Relaxed structures: I4/mcm Nb5Si3(100) on P213 RuGe(100)

1 cell of Nb5Si3(100) on 2 of RuGe(100), with [001] along [010]; the film is strained by −3.4% and −4.1% in the plane and +2.4% along its normal. The learned potential PET-MAD placed the film on the substrate, for up to three pairs of terminations. DFT then relaxed up to 6 Å on each side of the interface, with the rest of the substrate held and the rest of the film rigid, and the same atoms of each slab alone.

The interface (40 Ge, 30 Nb, 40 Ru and 18 Si atoms), relaxed in r2SCAN+rVV10:
128
Lattice="4.8428 0 0 0 9.6857 0 0 0 51.84" pbc="T T F"
Ge 0.853 3.149 6.681
Ge 0.853 7.992 6.681
Ru 1.576 0.739 6.78
Ru 1.576 5.581 6.78
Ge 3.991 0.745 7.406
Ge 3.991 5.588 7.406
Ru 3.17 3.103 7.665
Ru 3.17 7.946 7.665
Ru 0.627 4.194 8.985
Ru 0.627 9.036 8.985
Ge 1.654 1.68 9.07
Ge 1.654 6.523 9.07
Ge 3.212 4.062 9.933
Ge 3.212 8.905 9.933
Ru 4.229 1.804 10.093
Ru 4.229 6.646 10.093
Ru 1.807 0.633 11.323
Ru 1.807 5.476 11.323
Ge 0.792 3.213 11.508
Ge 0.792 8.056 11.508
Ge 4.051 0.792 12.345
Ge 4.051 5.635 12.345
Ru 3.042 3.042 12.516
Ru 3.042 7.885 12.516
Ru 0.621 4.222 13.758
Ru 0.621 9.065 13.758
Ge 1.629 1.629 13.929
Ge 1.629 6.472 13.929
Ge 3.213 4.051 14.766
Ge 3.213 8.894 14.766
Ru 4.222 1.8 14.937
Ru 4.222 6.643 14.937
Ru 1.8 0.621 16.179
Ru 1.8 5.464 16.179
Ge 0.792 3.213 16.35
Ge 0.792 8.056 16.35
Ge 4.051 0.792 17.188
Ge 4.051 5.635 17.188
Ru 3.042 3.042 17.359
Ru 3.042 7.885 17.359
Ru 0.621 4.222 18.601
Ru 0.621 9.065 18.601
Ge 1.629 1.629 18.772
Ge 1.629 6.472 18.772
Ge 3.213 4.051 19.609
Ge 3.213 8.894 19.609
Ru 4.222 1.8 19.78
Ru 4.222 6.643 19.78
Ru 1.8 0.621 21.022
Ru 1.8 5.464 21.022
Ge 0.792 3.213 21.193
Ge 0.792 8.056 21.193
Ge 4.051 0.792 22.031
Ge 4.051 5.635 22.031
Ru 3.042 3.042 22.202
Ru 3.042 7.885 22.202
Ru 0.621 4.222 23.444
Ru 0.621 9.065 23.444
Ge 1.629 1.629 23.614
Ge 1.629 6.472 23.614
Ge 3.233 4.063 24.452
Ge 3.217 8.921 24.482
Ru 4.21 1.802 24.616
Ru 4.228 6.67 24.621
Ru 1.838 5.457 25.845
Ru 1.788 0.646 25.85
Ge 0.87 3.138 25.943
Ge 0.787 8.042 26.063
Ge 4.136 5.62 26.815
Ge 3.997 0.848 26.932
Ru 3.109 3.108 27.081
Ru 3.017 7.945 27.088
Ru 0.718 4.131 28.109
Ru 0.605 9.19 28.205
Ge 1.839 1.621 28.613
Ge 2.094 5.969 28.602
Ru 4.398 6.814 29.177
Ru 4.291 1.931 29.561
Ge 2.042 8.19 29.863
Ge 4.168 4.39 30.008
Nb 1.815 3.538 30.78
Nb 4.402 8.909 30.768
Si 3.09 1.351 31.535
Si 0.703 1.356 31.58
Nb 0.704 6.21 31.622
Nb 3.121 6.204 31.662
Nb 4.307 3.45 32.488
Nb 1.913 8.942 32.455
Si 1.884 4.617 33.313
Si 4.338 7.807 33.304
Nb 4.327 0.631 33.829
Nb 1.903 2.109 33.83
Nb 4.313 5.466 34.511
Nb 1.896 6.951 34.527
Si 4.322 2.949 35.075
Si 1.902 9.467 35.058
Nb 4.32 8.324 35.948
Nb 1.9 4.073 35.951
Nb 0.688 1.358 36.762
Nb 3.111 1.359 36.765
Si 0.689 6.202 36.764
Si 3.11 6.204 36.763
Nb 4.317 4.069 37.551
Nb 1.903 8.336 37.554
Si 1.897 2.947 38.468
Si 4.324 9.457 38.471
Nb 1.9 5.454 38.999
Nb 4.321 6.949 38.998
Nb 1.9 0.61 39.662
Nb 4.319 2.109 39.661
Si 4.323 4.609 40.162
Si 1.899 7.795 40.163
Nb 1.902 3.5 41.076
Nb 4.319 8.904 41.078
Nb 0.689 6.203 41.832
Nb 3.11 6.202 41.831
Si 0.69 1.359 41.933
Si 3.111 1.359 41.935
Nb 4.324 3.525 42.627
Nb 1.898 8.878 42.628
Si 1.899 4.698 43.586
Si 4.32 7.702 43.588
Nb 4.324 0.51 44.16
Nb 1.901 2.204 44.163
Nb 4.318 5.303 44.632
Nb 1.902 7.101 44.636
Si 4.321 2.82 45.23
Si 1.899 9.583 45.234

The strained slab of I4/mcm Nb5Si3(100) alone (30 Nb and 18 Si atoms), relaxed in r2SCAN+rVV10:
48
Lattice="4.8428 0 0 0 9.6857 0 0 0 28" pbc="T T F"
Nb 1.918 3.635 6.844
Nb 4.34 8.836 6.844
Si 0.707 1.393 7.324
Si 3.128 1.392 7.323
Nb 0.707 6.237 7.625
Nb 3.129 6.233 7.624
Nb 4.338 3.512 8.295
Nb 1.917 8.96 8.294
Si 1.917 4.636 9.248
Si 4.338 7.835 9.248
Nb 4.338 0.67 9.662
Nb 1.916 2.115 9.662
Nb 4.338 5.495 10.414
Nb 1.916 6.977 10.414
Si 4.336 2.973 10.911
Si 1.917 9.498 10.911
Nb 1.915 4.099 11.837
Nb 4.339 8.373 11.838
Nb 0.705 1.391 12.634
Nb 3.127 1.392 12.636
Si 0.706 6.236 12.635
Si 3.126 6.237 12.634
Nb 4.334 4.103 13.423
Nb 1.919 8.369 13.425
Si 1.914 2.98 14.34
Si 4.34 9.491 14.342
Nb 1.917 5.487 14.871
Nb 4.338 6.983 14.869
Nb 1.917 0.644 15.533
Nb 4.336 2.142 15.533
Si 4.34 4.642 16.034
Si 1.915 7.829 16.035
Nb 1.919 3.533 16.948
Nb 4.336 8.937 16.95
Nb 0.706 6.236 17.703
Nb 3.127 6.235 17.703
Si 0.707 1.393 17.805
Si 3.127 1.392 17.807
Nb 4.34 3.558 18.499
Nb 1.914 8.911 18.5
Si 1.916 4.732 19.458
Si 4.337 7.736 19.459
Nb 4.34 0.544 20.032
Nb 1.918 2.237 20.035
Nb 4.334 5.337 20.504
Nb 1.918 7.134 20.508
Si 4.338 2.853 21.102
Si 1.916 9.616 21.106

The interface (40 Ge, 30 Nb, 40 Ru and 18 Si atoms), relaxed in r2SCAN+rVV10:
128
Lattice="4.8428 0 0 0 9.6857 0 0 0 51.84" pbc="T T F"
Ge 0.853 3.149 6.782
Ge 0.853 7.992 6.782
Ru 1.576 0.739 6.881
Ru 1.576 5.581 6.881
Ge 3.991 0.745 7.507
Ge 3.991 5.588 7.507
Ru 3.17 3.103 7.766
Ru 3.17 7.946 7.766
Ru 0.627 4.194 9.086
Ru 0.627 9.036 9.086
Ge 1.654 1.68 9.171
Ge 1.654 6.523 9.171
Ge 3.212 4.062 10.034
Ge 3.212 8.905 10.034
Ru 4.229 1.804 10.194
Ru 4.229 6.646 10.194
Ru 1.807 0.633 11.425
Ru 1.807 5.476 11.425
Ge 0.792 3.213 11.609
Ge 0.792 8.056 11.609
Ge 4.051 0.792 12.446
Ge 4.051 5.635 12.446
Ru 3.042 3.042 12.617
Ru 3.042 7.885 12.617
Ru 0.621 4.222 13.859
Ru 0.621 9.065 13.859
Ge 1.629 1.629 14.03
Ge 1.629 6.472 14.03
Ge 3.213 4.051 14.868
Ge 3.213 8.894 14.868
Ru 4.222 1.8 15.039
Ru 4.222 6.643 15.039
Ru 1.8 0.621 16.28
Ru 1.8 5.464 16.28
Ge 0.792 3.213 16.451
Ge 0.792 8.056 16.451
Ge 4.051 0.792 17.289
Ge 4.051 5.635 17.289
Ru 3.042 3.042 17.46
Ru 3.042 7.885 17.46
Ru 0.621 4.222 18.702
Ru 0.621 9.065 18.702
Ge 1.629 1.629 18.873
Ge 1.629 6.472 18.873
Ge 3.213 4.051 19.71
Ge 3.213 8.894 19.71
Ru 4.222 1.8 19.881
Ru 4.222 6.643 19.881
Ru 1.8 0.621 21.123
Ru 1.8 5.464 21.123
Ge 0.792 3.213 21.294
Ge 0.792 8.056 21.294
Ge 4.051 0.792 22.132
Ge 4.051 5.635 22.132
Ru 3.042 3.042 22.303
Ru 3.042 7.885 22.303
Ru 0.621 4.222 23.545
Ru 0.621 9.065 23.545
Ge 1.629 1.629 23.716
Ge 1.629 6.472 23.716
Ge 3.207 4.048 24.545
Ge 3.206 8.896 24.551
Ru 4.226 1.817 24.711
Ru 4.226 6.627 24.704
Ru 1.795 0.628 25.95
Ru 1.813 5.434 25.967
Ge 0.808 3.184 26.175
Ge 0.752 8.044 26.155
Ge 4.078 0.779 26.939
Ge 4.102 5.561 26.94
Ru 3.016 7.884 27.031
Ru 3.081 3.004 27.141
Ru 0.609 9.13 28.405
Ru 0.776 4.178 28.486
Ge 1.671 1.657 28.631
Ge 1.82 6.417 28.745
Ru 4.308 6.713 29.238
Ge 3.032 9.003 29.184
Ge 3.257 4.104 29.367
Ru 4.234 1.736 29.795
Si 1.025 3.151 30.825
Si 3.265 6.195 31.143
Nb 1.768 0.602 31.256
Nb 4.306 8.616 31.326
Nb 0.91 5.558 31.73
Nb 3.529 3.81 32.041
Si 4.112 1.356 32.314
Si 1.703 7.933 32.44
Nb 1.429 2.572 33.416
Nb 3.874 6.832 33.562
Si 0.191 4.67 34.182
Si 2.595 4.713 34.247
Nb 0.323 9.515 34.21
Nb 2.746 9.565 34.196
Nb 3.872 2.545 35.026
Nb 1.436 6.823 35.061
Si 1.465 1.437 35.918
Si 3.881 7.979 35.959
Nb 1.46 3.951 36.464
Nb 3.881 5.446 36.462
Nb 3.879 0.605 37.126
Nb 1.46 8.793 37.126
Si 3.884 3.112 37.656
Si 1.457 6.286 37.658
Nb 1.462 1.99 38.572
Nb 3.878 7.407 38.573
Nb 0.249 4.698 39.363
Nb 2.67 4.698 39.361
Si 0.248 9.543 39.361
Si 2.67 9.542 39.362
Nb 1.455 7.409 40.15
Nb 3.884 1.99 40.152
Si 1.461 3.118 41.066
Si 3.877 6.28 41.065
Nb 1.459 0.607 41.563
Nb 3.881 8.792 41.562
Nb 3.881 3.975 42.298
Nb 1.458 5.423 42.298
Si 3.879 1.441 42.734
Si 1.46 7.957 42.733
Nb 1.46 2.574 43.678
Nb 3.883 6.821 43.676
Nb 0.252 9.544 44.426
Nb 2.672 9.543 44.426
Si 2.67 4.7 44.644
Si 0.246 4.697 44.651
Nb 3.875 2.428 45.111
Nb 1.456 6.968 45.108

The strained slab of I4/mcm Nb5Si3(100) alone (30 Nb and 18 Si atoms), relaxed in r2SCAN+rVV10:
48
Lattice="4.8428 0 0 0 9.6857 0 0 0 28" pbc="T T F"
Si 1.453 3.179 6.816
Si 3.874 6.125 6.821
Nb 1.452 0.69 7.495
Nb 3.874 8.614 7.495
Nb 3.874 3.812 7.891
Nb 1.453 5.486 7.889
Si 1.452 7.98 8.547
Si 3.874 1.32 8.553
Nb 1.452 2.473 9.456
Nb 3.874 6.83 9.457
Si 0.242 4.651 10.148
Si 2.663 4.651 10.148
Nb 0.242 9.492 10.298
Nb 2.662 9.492 10.299
Nb 3.874 2.538 11.04
Nb 1.453 6.764 11.04
Si 1.452 1.407 11.958
Si 3.874 7.895 11.959
Nb 1.453 3.903 12.463
Nb 3.874 5.398 12.461
Nb 3.872 0.558 13.125
Nb 1.453 8.745 13.125
Si 3.877 3.064 13.655
Si 1.45 6.238 13.657
Nb 1.455 1.943 14.571
Nb 3.871 7.359 14.572
Nb 2.663 4.65 15.36
Nb 0.242 4.65 15.362
Si 0.241 9.495 15.36
Si 2.663 9.494 15.361
Nb 1.449 7.361 16.149
Nb 3.877 1.942 16.151
Si 1.454 3.07 17.065
Si 3.87 6.232 17.063
Nb 1.452 0.559 17.562
Nb 3.874 8.744 17.561
Nb 3.875 3.927 18.297
Nb 1.451 5.375 18.298
Si 3.872 1.393 18.733
Si 1.454 7.909 18.733
Nb 1.453 2.527 19.677
Nb 3.876 6.774 19.676
Nb 0.245 9.496 20.425
Nb 2.665 9.495 20.425
Si 2.663 4.652 20.643
Si 0.239 4.649 20.65
Nb 3.868 2.38 21.11
Nb 1.45 6.92 21.107

The interface (40 Ge, 30 Nb, 40 Ru and 18 Si atoms), relaxed in r2SCAN+rVV10:
128
Lattice="4.8428 0 0 0 9.6857 0 0 0 51.84" pbc="T T F"
Ge 0.853 3.149 6.514
Ge 0.853 7.992 6.514
Ru 1.576 0.739 6.613
Ru 1.576 5.581 6.613
Ge 3.991 0.745 7.239
Ge 3.991 5.588 7.239
Ru 3.17 3.103 7.498
Ru 3.17 7.946 7.498
Ru 0.627 4.194 8.818
Ru 0.627 9.036 8.818
Ge 1.654 1.68 8.904
Ge 1.654 6.523 8.904
Ge 3.212 4.062 9.766
Ge 3.212 8.905 9.766
Ru 4.229 1.804 9.926
Ru 4.229 6.646 9.926
Ru 1.807 0.633 11.157
Ru 1.807 5.476 11.157
Ge 0.792 3.213 11.341
Ge 0.792 8.056 11.341
Ge 4.051 0.792 12.178
Ge 4.051 5.635 12.178
Ru 3.042 3.042 12.349
Ru 3.042 7.885 12.349
Ru 0.621 4.222 13.591
Ru 0.621 9.065 13.591
Ge 1.629 1.629 13.762
Ge 1.629 6.472 13.762
Ge 3.213 4.051 14.6
Ge 3.213 8.894 14.6
Ru 4.222 1.8 14.771
Ru 4.222 6.643 14.771
Ru 1.8 0.621 16.013
Ru 1.8 5.464 16.013
Ge 0.792 3.213 16.184
Ge 0.792 8.056 16.184
Ge 4.051 0.792 17.021
Ge 4.051 5.635 17.021
Ru 3.042 3.042 17.192
Ru 3.042 7.885 17.192
Ru 0.621 4.222 18.434
Ru 0.621 9.065 18.434
Ge 1.629 1.629 18.605
Ge 1.629 6.472 18.605
Ge 3.213 4.051 19.443
Ge 3.213 8.894 19.443
Ru 4.222 1.8 19.614
Ru 4.222 6.643 19.614
Ru 1.8 0.621 20.856
Ru 1.8 5.464 20.856
Ge 0.792 3.213 21.027
Ge 0.792 8.056 21.027
Ge 4.051 0.792 21.864
Ge 4.051 5.635 21.864
Ru 3.042 3.042 22.035
Ru 3.042 7.885 22.035
Ru 0.621 4.222 23.277
Ru 0.621 9.065 23.277
Ge 1.629 1.629 23.448
Ge 1.629 6.472 23.448
Ge 3.216 4.049 24.288
Ge 3.203 8.901 24.29
Ru 4.22 6.629 24.44
Ru 4.222 1.81 24.452
Ru 1.787 0.635 25.697
Ru 1.81 5.452 25.676
Ge 0.814 3.197 25.867
Ge 0.733 8.062 25.876
Ge 4.05 0.804 26.718
Ge 4.082 5.582 26.692
Ru 2.986 7.859 26.766
Ru 3.069 3.039 26.884
Ru 0.718 4.17 28.1
Ru 0.604 9.115 28.151
Ge 1.64 1.744 28.368
Ge 1.68 6.41 28.405
Ge 3.019 8.823 28.947
Ge 3.248 4.227 29.15
Ru 4.155 6.611 29.153
Ru 4.237 1.836 29.484
Nb 2.078 0.647 30.776
Nb 4.724 8.755 30.878
Si 2.45 3.126 31.284
Si 4.788 6.217 31.369
Nb 4.775 2.043 32.148
Nb 2.342 7.381 32.155
Nb 1.126 4.662 33.04
Si 1.091 9.533 33.035
Si 3.5 9.579 32.962
Nb 3.543 4.687 33.099
Nb 2.32 1.974 33.839
Nb 4.712 7.43 33.828
Si 4.75 3.096 34.739
Si 2.288 6.289 34.709
Nb 4.737 0.603 35.239
Nb 2.332 8.788 35.223
Nb 2.323 3.953 35.941
Nb 4.737 5.442 35.94
Si 2.319 1.44 36.458
Si 4.747 7.951 36.456
Nb 4.741 2.561 37.373
Nb 2.324 6.83 37.372
Si 1.111 4.697 38.161
Si 3.533 4.696 38.162
Nb 1.111 9.538 38.163
Nb 3.532 9.537 38.161
Nb 2.318 2.563 38.95
Nb 4.747 6.83 38.953
Si 4.741 1.44 39.867
Si 2.324 7.951 39.869
Nb 4.744 3.95 40.39
Nb 2.322 5.443 40.389
Nb 2.322 0.607 41.053
Nb 4.745 8.787 41.054
Si 2.324 3.103 41.597
Si 4.741 6.29 41.599
Nb 4.745 1.965 42.441
Nb 2.321 7.427 42.443
Nb 1.11 4.694 43.287
Nb 3.532 4.696 43.29
Si 1.11 9.539 43.252
Si 3.533 9.54 43.252
Nb 2.321 2 44.144
Nb 4.742 7.394 44.147
Si 4.74 3.037 44.936
Si 2.318 6.353 44.936
Nb 4.739 0.56 45.378
Nb 2.319 8.826 45.378

The strained slab of I4/mcm Nb5Si3(100) alone (30 Nb and 18 Si atoms), relaxed in r2SCAN+rVV10:
48
Lattice="4.8428 0 0 0 9.6857 0 0 0 28" pbc="T T F"
Nb 2.261 0.498 6.73
Nb 4.683 8.723 6.73
Si 2.262 2.945 7.228
Si 4.683 6.276 7.228
Nb 4.684 1.916 7.971
Nb 2.262 7.306 7.971
Nb 1.051 4.611 8.829
Nb 3.473 4.611 8.83
Si 1.051 9.454 8.858
Si 3.473 9.454 8.858
Nb 2.262 1.855 9.71
Nb 4.683 7.367 9.708
Si 4.683 3.025 10.537
Si 2.261 6.197 10.537
Nb 4.683 0.525 11.074
Nb 2.263 8.697 11.074
Nb 2.261 3.868 11.756
Nb 4.683 5.354 11.756
Si 2.259 1.355 12.295
Si 4.687 7.867 12.293
Nb 4.681 2.476 13.21
Nb 2.264 6.745 13.209
Si 1.051 4.612 13.998
Si 3.473 4.611 13.999
Nb 1.052 9.453 14
Nb 3.472 9.453 13.998
Nb 2.258 2.478 14.787
Nb 4.687 6.745 14.79
Si 4.681 1.355 15.704
Si 2.264 7.866 15.706
Nb 4.684 3.865 16.227
Nb 2.262 5.358 16.226
Nb 2.262 0.522 16.89
Nb 4.685 8.703 16.891
Si 2.264 3.018 17.434
Si 4.681 6.205 17.436
Nb 4.685 1.88 18.278
Nb 2.261 7.342 18.28
Nb 1.05 4.609 19.124
Nb 3.472 4.611 19.127
Si 1.05 9.454 19.089
Si 3.473 9.455 19.089
Nb 2.261 1.915 19.981
Nb 4.683 7.309 19.984
Si 4.68 2.952 20.773
Si 2.259 6.268 20.773
Nb 4.68 0.475 21.215
Nb 2.259 8.742 21.215
